Relaxed point defects in Cu3SbS4 (Pmn21)

Each is one defect in a periodic cell, named by the atoms that it adds and removes. Nearby atoms may have rearranged, and its site needn't be the most stable one. Unless it was free, the lattice is the bulk crystal's, which may come from another functional.

Ni in place of one Cu atom (Cu23NiS32Sb8, charge -1), loosely relaxed in r2SCAN:
64
Lattice="7.551 6.5432 -6.2658 7.551 -6.5432 -6.2658 -7.551 6.5432 -6.2658" pbc="T T T"
Sb 7.448 5.461 -15.651
S 3.778 7.655 -15
S 9.479 4.345 -14.858
S 5.447 4.263 -14.768
Sb 3.769 1.139 -12.559
Cu 7.549 1.078 -12.558
Cu 9.387 4.359 -12.579
Cu 0.022 1.115 -12.535
Sb 11.358 1.112 -12.524
Cu 1.844 4.359 -12.536
Cu 5.655 4.366 -12.511
Sb 3.817 7.652 -12.539
Cu 1.916 10.916 -12.541
S 7.533 5.475 -11.86
S -0.028 5.463 -11.843
S 0.055 12.014 -11.838
S 5.778 2.23 -11.668
S 9.354 2.236 -11.695
S 3.742 5.38 -11.682
S 1.834 8.778 -11.703
S 1.777 2.287 -11.588
Cu 3.761 -1.051 -9.435
Sb 7.495 -1.114 -9.424
Cu 11.288 -1.068 -9.42
Cu -1.826 2.13 -9.366
Cu 5.607 2.131 -9.377
Cu 9.436 2.187 -9.421
Ni 1.921 2.284 -9.42
Cu 3.773 5.442 -9.407
Sb -0.032 5.502 -9.407
Sb 7.528 5.464 -9.411
Cu -1.918 8.726 -9.39
Cu 1.912 8.749 -9.424
S 3.654 1.124 -8.782
S -3.784 7.605 -8.754
S 3.761 7.618 -8.705
S 9.485 -2.226 -8.553
S 0.158 1.25 -8.582
S -1.968 4.298 -8.555
S 1.958 4.278 -8.586
S -0.002 7.768 -8.556
S 5.505 -2.236 -8.51
S 7.549 1.164 -8.545
S 5.574 4.284 -8.536
S 9.5 4.306 -8.549
Cu 0.022 1.099 -6.318
Sb 3.855 1.093 -6.285
Cu 7.556 1.099 -6.27
Cu 1.92 4.334 -6.315
Cu -1.831 4.392 -6.288
Cu 5.717 4.4 -6.265
Cu 5.626 -2.165 -6.24
S 0.062 5.449 -5.62
S -3.739 5.396 -5.453
S 5.783 -4.292 -5.39
S 3.723 -1.178 -5.41
S 1.856 2.214 -5.438
S -1.761 2.265 -5.407
S 5.811 2.291 -5.377
S 3.787 5.376 -5.435
Cu 1.911 2.189 -3.156
Cu 3.765 -1.114 -3.142
Cu -1.912 2.19 -3.133
S 0.005 1.192 -2.284

Ni in place of one Cu atom (Cu23NiS32Sb8, charge +1), relaxed in r2SCAN:
64
Lattice="7.551 6.5432 -6.2658 7.551 -6.5432 -6.2658 -7.551 6.5432 -6.2658" pbc="T T T"
Sb 7.536 5.5 -15.668
S 3.793 7.662 -14.979
S 9.491 4.316 -14.855
S 5.565 4.323 -14.83
Cu 9.413 4.359 -12.571
Cu 1.903 10.92 -12.557
Cu 0.019 1.078 -12.511
Sb 3.742 1.083 -12.542
Cu 7.56 1.054 -12.527
Sb 11.332 1.067 -12.536
Cu 1.849 4.366 -12.536
Cu 5.668 4.365 -12.549
Cu 0.006 7.632 -12.524
Sb 3.792 7.604 -12.537
S -0.031 5.442 -11.841
S 7.544 5.436 -11.846
S 0.023 11.967 -11.837
S 5.741 2.221 -11.719
S 9.37 2.23 -11.7
S 3.76 5.342 -11.672
S 1.835 8.773 -11.712
S 1.783 2.27 -11.61
Cu 3.762 -1.058 -9.394
Sb 7.524 -1.081 -9.416
Cu 11.291 -1.074 -9.378
Cu -1.848 2.141 -9.399
Cu 5.616 2.141 -9.424
Ni 1.902 2.208 -9.431
Cu 9.441 2.163 -9.414
Cu 3.737 5.44 -9.382
Sb 0.004 5.498 -9.404
Sb 7.529 5.473 -9.409
Cu -1.911 8.747 -9.409
Cu 1.905 8.718 -9.428
S 3.68 1.136 -8.793
S -3.765 7.649 -8.723
S 3.766 7.629 -8.704
S 5.566 -2.242 -8.562
S 9.481 -2.243 -8.559
S 0.108 1.27 -8.557
S 1.945 4.228 -8.587
S -1.957 4.312 -8.585
S 5.575 4.287 -8.566
S 9.494 4.308 -8.573
S 7.531 1.185 -8.549
S -0.01 7.76 -8.545
Cu 5.643 -2.172 -6.275
Cu 0.039 1.079 -6.282
Sb 3.814 1.052 -6.304
Cu -1.858 4.37 -6.307
Cu 1.91 4.352 -6.313
Cu 5.687 4.378 -6.288
S 0.024 5.41 -5.587
S 5.742 -4.311 -5.429
S 3.746 -1.196 -5.399
S -1.8 2.229 -5.445
S 1.855 2.22 -5.443
S 5.751 2.253 -5.422
S -3.749 5.359 -5.432
S 3.778 5.355 -5.415
Cu -1.907 2.169 -3.157
Cu 1.909 2.165 -3.158
Cu 3.758 -1.082 -3.117
S 0.005 1.185 -2.279

Ni in place of one Cu atom (Cu23NiS32Sb8, charge +3), loosely relaxed in r2SCAN:
64
Lattice="7.551 6.5432 -6.2658 7.551 -6.5432 -6.2658 -7.551 6.5432 -6.2658" pbc="T T T"
Sb 7.55 5.493 -15.682
S 3.801 7.651 -14.985
S 5.584 4.32 -14.825
S 9.513 4.327 -14.849
Sb 3.752 1.108 -12.551
Cu 9.412 4.365 -12.556
Cu 0.001 1.082 -12.53
Cu 7.551 1.062 -12.546
Sb 11.32 1.081 -12.541
Cu 1.844 4.36 -12.523
Cu 5.668 4.365 -12.535
Sb 3.776 7.629 -12.543
Cu 1.911 10.929 -12.541
S -0.034 5.453 -11.85
S 7.543 5.454 -11.855
S 0.024 11.981 -11.85
S 5.74 2.227 -11.718
S 9.355 2.238 -11.698
S 3.759 5.357 -11.697
S 1.814 8.782 -11.71
S 1.778 2.254 -11.612
Sb 7.547 -1.087 -9.417
Cu 11.316 -1.077 -9.391
Cu 3.767 -1.034 -9.414
Cu -1.845 2.164 -9.385
Ni 1.905 2.213 -9.416
Cu 5.629 2.161 -9.412
Cu 9.458 2.172 -9.402
Cu 3.753 5.45 -9.398
Sb 0.018 5.471 -9.419
Sb 7.552 5.477 -9.419
Cu 1.897 8.726 -9.412
Cu -1.904 8.75 -9.402
S 3.694 1.152 -8.791
S -3.764 7.649 -8.729
S 3.758 7.628 -8.715
S 5.563 -2.213 -8.566
S 9.504 -2.239 -8.556
S 7.537 1.186 -8.581
S 0.108 1.272 -8.583
S 1.984 4.222 -8.562
S -1.95 4.329 -8.58
S 5.595 4.302 -8.572
S 9.514 4.316 -8.568
S -0.007 7.732 -8.574
Cu 5.647 -2.177 -6.27
Cu 0.023 1.089 -6.3
Sb 3.787 1.084 -6.293
Cu 7.551 1.091 -6.284
Cu -1.854 4.36 -6.29
Cu 1.905 4.363 -6.285
Cu 5.695 4.372 -6.283
S 0.019 5.428 -5.584
S -3.746 5.384 -5.454
S 5.728 -4.31 -5.425
S 3.755 -1.173 -5.427
S -1.81 2.23 -5.434
S 1.824 2.23 -5.434
S 5.747 2.246 -5.427
S 3.789 5.365 -5.432
Cu 3.771 -1.072 -3.138
Cu -1.917 2.193 -3.135
Cu 1.908 2.165 -3.143
S -0.004 1.192 -2.307

One interstitial H atom (Cu24HS32Sb8, charge +1), loosely relaxed in r2SCAN:
65
Lattice="7.551 6.5432 -6.2658 7.551 -6.5432 -6.2658 -7.551 6.5432 -6.2658" pbc="T T T"
Sb 7.588 5.451 -15.687
Cu 3.805 5.436 -15.649
S 3.777 7.623 -14.977
S 5.633 4.291 -14.832
S 9.557 4.308 -14.846
Sb 11.228 1.07 -12.569
Cu 9.414 4.372 -12.564
Cu 1.821 4.471 -12.555
Cu 7.561 1.03 -12.537
Sb 3.652 1.154 -12.539
Cu 5.665 4.312 -12.532
Sb 3.774 7.594 -12.541
Cu 1.971 10.948 -12.546
S -0.071 5.591 -11.857
S 0.044 11.945 -11.879
S 5.765 2.165 -11.769
S 7.537 5.425 -11.849
S 9.297 2.245 -11.695
S 3.767 5.315 -11.705
S 1.835 8.794 -11.723
S 1.251 2.525 -11.439
H 0.136 3.083 -10.883
Cu 3.829 -1.093 -9.469
Cu 5.659 2.139 -9.498
Sb 7.597 -1.111 -9.405
Cu -1.897 2.134 -9.433
Cu 9.442 2.13 -9.412
Cu -3.752 5.405 -9.398
Cu 3.797 5.441 -9.418
Sb 7.593 5.433 -9.418
Sb 0.039 5.483 -9.416
Cu -1.83 8.723 -9.441
Cu 1.943 8.72 -9.442
Cu 1.933 2.153 -9.271
S 3.802 1.079 -8.741
S -3.641 7.569 -8.722
S 3.808 7.632 -8.741
S 5.62 -2.248 -8.57
S 7.534 1.159 -8.573
S -1.91 4.279 -8.593
S 5.62 4.285 -8.605
S 9.545 4.266 -8.569
S 0.042 7.73 -8.558
S 9.552 -2.288 -8.545
S -0.021 1.139 -8.505
S 1.999 4.33 -8.519
Cu 7.49 -5.542 -6.302
Cu 5.664 -2.155 -6.276
Sb 3.778 1.074 -6.285
Cu 7.521 1.193 -6.302
Cu -1.819 4.342 -6.319
Cu 5.689 4.411 -6.333
Cu -0.011 1.062 -6.234
Cu 1.921 4.373 -6.24
S 0.026 5.404 -5.586
S 5.629 -4.348 -5.479
S 5.709 2.301 -5.456
S -3.668 5.372 -5.486
S 3.757 -1.198 -5.436
S -1.823 2.217 -5.422
S 1.821 2.219 -5.421
S 3.807 5.374 -5.406
Cu 2.016 2.111 -3.119
Cu -1.843 2.155 -3.136
S 0.062 1.151 -2.288

One interstitial H atom (Cu24HS32Sb8, charge -1), loosely relaxed in r2SCAN:
65
Lattice="7.551 6.5432 -6.2658 7.551 -6.5432 -6.2658 -7.551 6.5432 -6.2658" pbc="T T T"
Sb 7.54 5.436 -15.679
Cu 3.771 5.574 -15.617
S 3.774 7.776 -14.969
S 5.56 4.329 -14.786
S 9.525 4.332 -14.832
Cu 7.648 1.01 -12.623
Sb 11.328 1.129 -12.561
Cu 1.874 10.965 -12.582
Sb 3.778 1.148 -12.531
Cu 1.814 4.256 -12.524
Cu 5.742 4.255 -12.526
Cu 9.416 4.386 -12.546
Sb 3.772 7.468 -12.529
Cu 0.046 7.661 -12.541
S 0.022 5.474 -11.851
S 7.535 5.472 -11.853
S 1.859 8.852 -11.77
S -0.033 11.968 -11.844
S 1.678 2.082 -11.682
S 5.878 2.082 -11.677
S 9.356 2.253 -11.708
S 3.779 4.673 -11.392
H 3.777 3.468 -10.771
Cu 3.774 -1.053 -9.488
Cu 1.916 8.777 -9.495
Sb 7.562 -1.109 -9.411
Cu 1.861 2.143 -9.415
Cu 5.685 2.138 -9.412
Cu -1.873 2.231 -9.42
Cu 9.421 2.228 -9.425
Sb 0.023 5.459 -9.424
Sb 7.52 5.458 -9.425
Cu -1.91 8.756 -9.388
Cu 3.78 5.508 -9.261
S 3.773 1.1 -8.714
S -3.777 7.629 -8.699
S 3.774 7.67 -8.746
S 5.576 -2.211 -8.57
S -0.032 1.144 -8.556
S 7.581 1.142 -8.555
S -1.953 4.347 -8.577
S 9.5 4.349 -8.587
S 0.032 7.72 -8.607
S 9.54 -2.217 -8.518
S 1.928 4.274 -8.504
S 5.621 4.273 -8.496
Cu 7.455 -5.529 -6.358
Cu 5.697 -2.163 -6.286
Cu -0.051 1.114 -6.277
Sb 3.778 1.095 -6.258
Cu -1.882 4.423 -6.305
Cu 1.906 4.338 -6.23
Cu 5.63 4.351 -6.22
S 0.029 5.422 -5.577
S -1.862 2.306 -5.504
S -3.782 5.418 -5.488
S 5.75 -4.289 -5.437
S 3.782 -1.174 -5.45
S 1.798 2.217 -5.414
S 5.754 2.225 -5.412
S 3.765 5.42 -5.393
Cu 3.778 -1.079 -3.181
Cu -1.919 2.23 -3.229
Cu 1.909 2.213 -3.124
S -0.034 1.177 -2.341

One interstitial H atom (Cu24HS32Sb8, atomic moments summing to 0.9 μB), relaxed in r2SCAN:
65
Lattice="7.551 6.5432 -6.2658 7.551 -6.5432 -6.2658 -7.551 6.5432 -6.2658" pbc="T T T"
Sb 7.537 5.452 -15.68
Cu 3.775 5.578 -15.592
S 3.776 7.782 -14.982
S 5.565 4.327 -14.789
S 9.514 4.331 -14.838
Cu 7.628 1.008 -12.602
Sb 11.336 1.119 -12.568
Cu 9.408 4.385 -12.552
Cu 1.872 10.956 -12.583
Sb 3.783 1.109 -12.531
Cu 1.813 4.257 -12.538
Cu 5.732 4.268 -12.524
Sb 3.779 7.474 -12.536
Cu 0.031 7.662 -12.538
S 0.028 5.47 -11.856
S 7.532 5.47 -11.856
S 1.852 8.841 -11.771
S -0.032 11.955 -11.843
S 1.698 2.078 -11.695
S 5.867 2.095 -11.684
S 9.362 2.247 -11.724
S 3.771 4.67 -11.397
H 3.773 3.462 -10.776
Cu 1.91 8.77 -9.494
Cu 3.778 -1.059 -9.448
Sb 7.55 -1.087 -9.413
Cu 1.864 2.144 -9.416
Cu 5.689 2.144 -9.41
Cu -1.869 2.227 -9.427
Cu 9.421 2.223 -9.438
Sb 0.019 5.466 -9.42
Sb 7.523 5.462 -9.42
Cu -1.913 8.748 -9.386
Cu 3.779 5.51 -9.273
S 3.774 7.673 -8.757
S 3.774 1.106 -8.706
S -3.784 7.634 -8.696
S 5.582 -2.216 -8.564
S -0.025 1.161 -8.558
S 7.58 1.163 -8.555
S -1.951 4.345 -8.574
S 9.502 4.345 -8.591
S 0.028 7.727 -8.595
S 9.526 -2.212 -8.535
S 1.925 4.28 -8.51
S 5.618 4.277 -8.499
Cu 7.463 -5.536 -6.341
Cu 5.693 -2.151 -6.278
Cu -0.04 1.114 -6.276
Sb 3.781 1.093 -6.274
Cu -1.879 4.424 -6.297
Cu 1.919 4.345 -6.231
Cu 5.624 4.354 -6.22
S 0.035 5.413 -5.577
S -1.849 2.301 -5.502
S -3.783 5.391 -5.464
S 5.755 -4.287 -5.445
S 3.773 -1.173 -5.447
S 1.808 2.218 -5.423
S 5.745 2.224 -5.414
S 3.768 5.422 -5.381
Cu 3.784 -1.076 -3.175
Cu -1.909 2.226 -3.226
Cu 1.906 2.212 -3.129
S -0.03 1.18 -2.332

Sn in place of one Sb atom (Cu24S32Sb7Sn, charge -1), loosely relaxed in r2SCAN:
64
Lattice="7.551 6.5432 -6.2658 7.551 -6.5432 -6.2658 -7.551 6.5432 -6.2658" pbc="T T T"
Sb 7.55 5.45 -15.666
S 3.769 7.635 -14.978
S 5.582 4.309 -14.834
S 9.519 4.307 -14.837
Cu 7.551 1.071 -12.561
Cu 5.683 4.368 -12.56
Cu 9.416 4.361 -12.564
Sb 3.778 7.633 -12.552
Cu 1.885 10.923 -12.554
Sb 3.773 1.087 -12.547
Sb 11.328 1.086 -12.546
Cu 1.884 4.369 -12.545
Cu -0.002 7.627 -12.528
S 0.001 5.437 -11.836
S 7.551 5.441 -11.832
S 0 11.98 -11.831
S 1.812 2.242 -11.694
S 5.734 2.236 -11.693
S 9.368 2.232 -11.691
S 3.778 5.375 -11.694
S 1.819 8.785 -11.7
Cu 3.781 -1.07 -9.416
Sb 7.551 -1.091 -9.406
Cu 11.321 -1.071 -9.417
Cu -1.915 2.18 -9.432
Cu 1.903 2.17 -9.423
Cu 5.644 2.179 -9.423
Cu 9.451 2.172 -9.42
Sb 7.551 5.439 -9.405
Sn -0.001 5.458 -9.398
Cu 3.768 5.474 -9.421
Cu -1.915 8.716 -9.433
Cu 1.914 8.712 -9.432
S 3.779 1.093 -8.712
S -3.777 7.637 -8.712
S 3.779 7.639 -8.713
S 5.584 -2.246 -8.56
S 9.517 -2.249 -8.561
S -0.008 1.173 -8.577
S 7.546 1.171 -8.552
S -1.97 4.303 -8.575
S 1.967 4.3 -8.577
S 5.583 4.311 -8.565
S 9.518 4.308 -8.568
S -0.001 7.728 -8.574
Cu 7.551 -5.477 -6.276
Cu 5.665 -2.165 -6.276
Cu -0.002 1.066 -6.295
Sb 3.774 1.089 -6.285
Cu -1.858 4.366 -6.3
Cu 1.856 4.361 -6.303
Cu 5.665 4.385 -6.284
S 0.001 5.45 -5.58
S 5.739 -4.297 -5.434
S 3.767 -1.169 -5.43
S -1.808 2.237 -5.428
S 1.809 2.233 -5.427
S 5.732 2.245 -5.434
S -3.762 5.375 -5.423
S 3.757 5.375 -5.424
Cu 3.781 -1.07 -3.157
Cu -1.899 2.168 -3.157
Cu 1.901 2.162 -3.155
S -0.001 1.153 -2.291

Sn in place of one Sb atom (Cu24S32Sb7Sn, charge +1), loosely relaxed in r2SCAN:
64
Lattice="7.551 6.5432 -6.2658 7.551 -6.5432 -6.2658 -7.551 6.5432 -6.2658" pbc="T T T"
Cu 3.768 5.486 -15.655
Sb 7.552 5.465 -15.652
S 3.778 7.65 -14.962
S 5.588 4.326 -14.818
S 9.514 4.322 -14.819
Cu -0.002 1.064 -12.52
Sb 3.774 1.076 -12.534
Cu 7.55 1.057 -12.534
Sb 11.33 1.076 -12.534
Cu 1.876 4.355 -12.519
Cu 5.668 4.37 -12.532
Cu 9.434 4.357 -12.533
Cu -0.002 7.616 -12.487
Sb 3.775 7.621 -12.529
Cu 1.885 10.941 -12.535
S 0.003 5.433 -11.809
S 7.553 5.424 -11.82
S 0.001 11.979 -11.813
S 1.817 2.225 -11.684
S 5.732 2.226 -11.686
S 9.371 2.22 -11.684
S 3.77 5.364 -11.676
S 1.824 8.789 -11.694
Cu 3.782 -1.057 -9.388
Sb 7.553 -1.08 -9.396
Cu 9.443 2.148 -9.399
Cu -1.888 2.176 -9.399
Cu 1.892 2.158 -9.398
Cu 5.665 2.162 -9.401
Cu -3.777 5.491 -9.392
Sn 0.001 5.461 -9.396
Cu 3.775 5.491 -9.392
Sb 7.553 5.456 -9.39
Cu -1.894 8.735 -9.408
Cu 1.896 8.727 -9.408
S 3.783 1.108 -8.696
S -3.766 7.661 -8.698
S 3.771 7.661 -8.698
S 9.506 -2.239 -8.551
S -1.978 4.312 -8.564
S 1.977 4.303 -8.568
S 5.589 4.311 -8.554
S 9.514 4.304 -8.557
S -0.001 7.739 -8.553
S 5.597 -2.233 -8.549
S -0.002 1.168 -8.549
S 7.55 1.162 -8.53
Cu 5.677 -2.177 -6.252
Cu -0.001 1.057 -6.258
Sb 3.775 1.077 -6.263
Cu -1.866 4.377 -6.281
Cu 1.864 4.372 -6.285
Cu 5.667 4.402 -6.266
S 0.001 5.433 -5.565
S 5.733 -4.313 -5.419
S 3.777 -1.181 -5.411
S -1.817 2.229 -5.423
S 1.816 2.227 -5.423
S 5.725 2.247 -5.429
S -3.763 5.369 -5.404
S 3.76 5.368 -5.405
Cu -1.898 2.18 -3.137
Cu 1.902 2.17 -3.138
S -0.001 1.174 -2.275

Sn in place of one Sb atom (Cu24S32Sb7Sn, atomic moments summing to 0.9 μB), loosely relaxed in r2SCAN:
64
Lattice="7.551 6.5432 -6.2658 7.551 -6.5432 -6.2658 -7.551 6.5432 -6.2658" pbc="T T T"
Sb 7.549 5.457 -15.684
S 3.764 7.644 -14.995
S 5.579 4.31 -14.843
S 9.521 4.311 -14.846
Sb 3.772 1.075 -12.562
Cu 7.549 1.07 -12.573
Sb 11.328 1.075 -12.562
Cu 1.886 4.365 -12.554
Cu 5.673 4.366 -12.565
Cu 9.42 4.359 -12.57
Sb 3.777 7.628 -12.562
Cu 1.881 10.917 -12.563
S 0 5.421 -11.858
S 7.549 5.432 -11.858
S 0 11.976 -11.856
S 1.814 2.237 -11.704
S 5.734 2.229 -11.708
S 9.365 2.226 -11.707
S 3.774 5.367 -11.696
S 1.807 8.777 -11.716
Cu 3.781 -1.064 -9.418
Sb 7.55 -1.087 -9.427
Cu 11.321 -1.065 -9.418
Cu -1.911 2.178 -9.433
Cu 1.895 2.17 -9.427
Cu 5.648 2.18 -9.432
Cu 9.442 2.174 -9.43
Sn -0.002 5.467 -9.416
Cu 3.767 5.472 -9.42
Sb 7.549 5.452 -9.422
Cu -1.908 8.719 -9.443
Cu 1.907 8.717 -9.442
S 3.778 1.102 -8.728
S -3.774 7.643 -8.739
S 3.774 7.645 -8.739
S 5.582 -2.242 -8.573
S 9.518 -2.245 -8.575
S -0.008 1.182 -8.577
S 7.545 1.178 -8.564
S -1.968 4.307 -8.589
S 1.964 4.304 -8.592
S 5.585 4.314 -8.575
S 9.514 4.312 -8.578
S -0.001 7.735 -8.583
Cu 7.55 -5.471 -6.278
Cu 5.659 -2.168 -6.285
Cu -0.002 1.065 -6.293
Sb 3.772 1.085 -6.296
Cu 7.55 1.057 -6.273
Cu -1.859 4.367 -6.316
Cu 1.856 4.364 -6.319
Cu 5.666 4.378 -6.293
S 0 5.441 -5.607
S 5.734 -4.301 -5.442
S 3.767 -1.177 -5.432
S -1.807 2.235 -5.442
S 1.805 2.234 -5.443
S 5.743 2.235 -5.45
S -3.762 5.362 -5.43
S 3.757 5.362 -5.43
Cu 3.781 -1.073 -3.157
Cu -1.902 2.174 -3.168
Cu 1.901 2.169 -3.167
S -0.002 1.165 -2.297

P in place of one S atom (Cu24PS31Sb8, charge -1), loosely relaxed in r2SCAN:
64
Lattice="7.551 6.5432 -6.2658 7.551 -6.5432 -6.2658 -7.551 6.5432 -6.2658" pbc="T T T"
Sb 7.543 5.461 -15.669
S 3.749 7.648 -14.956
S 5.584 4.31 -14.818
S 9.51 4.309 -14.845
Cu 7.539 1.053 -12.56
Cu 1.84 4.327 -12.572
Cu 9.403 4.354 -12.576
Cu 0.041 1.062 -12.527
Sb 3.672 1.141 -12.492
Sb 11.297 1.088 -12.542
Cu 5.645 4.384 -12.538
Sb 3.826 7.648 -12.524
Cu 1.903 10.923 -12.545
S -0.019 5.467 -11.859
S 7.538 5.426 -11.847
S 0.01 11.958 -11.843
S 5.735 2.22 -11.731
S 9.332 2.236 -11.69
P 1.702 2.303 -11.667
S 3.716 5.369 -11.712
S 1.835 8.772 -11.723
Cu 1.883 2.192 -9.452
Cu 5.612 2.166 -9.454
Cu 3.791 -1.059 -9.43
Sb 7.544 -1.081 -9.428
Cu 11.325 -1.066 -9.405
Cu -1.914 2.149 -9.434
Cu 9.425 2.179 -9.418
Sb 0.004 5.442 -9.417
Sb 7.544 5.442 -9.419
Cu -3.776 5.47 -9.39
Cu 3.767 5.475 -9.43
Cu -1.871 8.723 -9.385
Cu 1.934 8.72 -9.444
S 3.729 1.112 -8.727
S -3.748 7.643 -8.683
S 3.797 7.642 -8.706
S 9.497 -2.247 -8.578
S 7.521 1.172 -8.56
S -1.957 4.292 -8.571
S 5.583 4.295 -8.57
S 9.507 4.311 -8.556
S 0.032 7.696 -8.571
S 5.591 -2.227 -8.548
S -0.014 1.165 -8.526
S 1.965 4.319 -8.532
Cu 5.664 -2.179 -6.268
Cu 0.008 1.053 -6.26
Sb 3.821 1.067 -6.282
Cu 7.546 1.088 -6.291
Cu -1.84 4.372 -6.31
Cu 1.917 4.364 -6.263
Cu 5.695 4.359 -6.303
S 0.03 5.433 -5.597
S 5.732 -4.337 -5.451
S 3.749 -1.192 -5.404
S 1.848 2.21 -5.438
S -1.748 2.267 -5.405
S 5.766 2.251 -5.393
S -3.73 5.374 -5.446
S 3.806 5.374 -5.418
Cu 1.923 2.15 -3.156
Cu -1.876 2.187 -3.139
S 0.018 1.147 -2.287

P in place of one S atom (Cu24PS31Sb8, charge +1), loosely relaxed in r2SCAN:
64
Lattice="7.551 6.5432 -6.2658 7.551 -6.5432 -6.2658 -7.551 6.5432 -6.2658" pbc="T T T"
Cu 3.774 5.449 -15.662
Sb 7.552 5.557 -15.632
S 3.804 7.618 -14.974
S 5.608 4.294 -14.858
S 9.493 4.287 -14.859
Cu 5.725 4.372 -12.574
Cu 9.376 4.373 -12.576
Sb 3.782 1.091 -12.539
Cu 7.55 1.067 -12.533
Sb 11.32 1.092 -12.539
Cu 1.872 4.391 -12.538
Sb 3.795 7.632 -12.535
Cu 1.878 10.89 -12.519
S 0.001 5.465 -11.829
S 7.55 5.508 -11.847
S 0.003 11.959 -11.796
S 1.822 2.243 -11.706
S 5.738 2.246 -11.692
S 9.361 2.248 -11.692
S 3.802 5.375 -11.697
S 1.824 8.756 -11.696
Cu 3.773 -1.097 -9.397
Sb 7.551 -1.099 -9.401
Cu 9.472 2.149 -9.397
Cu -1.889 2.21 -9.402
Cu 1.891 2.211 -9.4
Cu 5.626 2.151 -9.397
Sb -0.001 5.446 -9.402
Sb 7.552 5.416 -9.421
Cu 3.796 5.49 -9.412
Cu -1.882 8.707 -9.414
Cu 1.885 8.691 -9.41
S 3.746 1.071 -8.708
S -3.77 7.654 -8.7
S 3.78 7.654 -8.701
S 5.597 -2.24 -8.558
S 9.504 -2.246 -8.56
S 7.549 1.17 -8.562
S -0.002 7.679 -8.56
P 0.002 1.327 -8.534
S -1.99 4.346 -8.546
S 1.99 4.347 -8.546
S 5.582 4.292 -8.539
S 9.521 4.291 -8.54
Cu 7.55 -5.496 -6.267
Cu 5.674 -2.14 -6.27
Cu -0.001 1.13 -6.329
Sb 3.757 1.09 -6.27
Cu 7.549 1.099 -6.287
Cu -1.895 4.398 -6.265
Cu 1.894 4.395 -6.265
Cu 5.673 4.359 -6.254
S 0 5.441 -5.553
S 5.728 -4.295 -5.442
S 3.746 -1.164 -5.43
S 5.726 2.22 -5.432
S -1.815 2.254 -5.407
S 1.816 2.252 -5.409
S -3.787 5.38 -5.417
S 3.784 5.381 -5.416
Cu 3.754 -1.052 -3.146
Cu 1.892 2.148 -3.134
Cu -1.883 2.157 -3.132
S 0.002 1.113 -2.299

P in place of one S atom (Cu24PS31Sb8, atomic moments summing to 0.8 μB), relaxed in r2SCAN:
64
Lattice="7.551 6.5432 -6.2658 7.551 -6.5432 -6.2658 -7.551 6.5432 -6.2658" pbc="T T T"
Sb 7.552 5.487 -15.664
S 3.798 7.671 -14.981
S 5.595 4.318 -14.838
S 9.51 4.316 -14.84
Cu 5.673 4.378 -12.553
Cu 9.443 4.367 -12.556
Cu 7.551 1.044 -12.522
Sb 11.354 1.05 -12.537
Cu 0 1.086 -12.509
Sb 3.753 1.053 -12.537
Cu 1.887 4.411 -12.542
Cu 0 7.595 -12.514
Sb 3.766 7.618 -12.547
Cu 1.89 10.95 -12.538
P 0.003 5.432 -11.96
S 7.559 5.413 -11.84
S 0.003 11.988 -11.827
S 5.718 2.218 -11.722
S 9.387 2.213 -11.721
S 1.811 2.277 -11.713
S 3.791 5.361 -11.664
S 1.813 8.801 -11.708
Sb 0.001 5.474 -9.516
Sb 7.552 -1.058 -9.39
Cu 3.782 -1.046 -9.398
Cu 11.322 -1.046 -9.398
Cu -1.885 2.212 -9.438
Cu 1.893 2.211 -9.439
Cu 5.629 2.18 -9.447
Cu 9.48 2.177 -9.447
Cu -3.772 5.493 -9.384
Cu 3.774 5.494 -9.385
Sb 7.553 5.46 -9.395
Cu -1.853 8.725 -9.437
Cu 1.858 8.719 -9.433
S 3.76 1.128 -8.715
S -3.74 7.675 -8.697
S 3.747 7.676 -8.696
S 5.588 -2.238 -8.581
S 9.517 -2.241 -8.581
S 7.553 1.208 -8.582
S -1.937 4.34 -8.565
S 1.94 4.339 -8.565
S 5.589 4.317 -8.555
S 9.515 4.315 -8.555
S 0.003 1.188 -8.547
S 0 7.687 -8.531
Cu 5.67 -2.131 -6.276
Cu 0 1.046 -6.262
Sb 3.786 1.075 -6.281
Cu -1.842 4.356 -6.3
Cu 1.845 4.353 -6.3
Cu 5.666 4.409 -6.271
S 0.002 5.422 -5.55
S 5.742 -4.264 -5.447
S 3.765 -1.182 -5.398
S -1.817 2.213 -5.431
S 1.818 2.211 -5.429
S 5.74 2.258 -5.445
S -3.738 5.34 -5.409
S 3.74 5.337 -5.409
Cu 1.903 2.147 -3.14
Cu -1.899 2.154 -3.143
S 0 1.166 -2.272
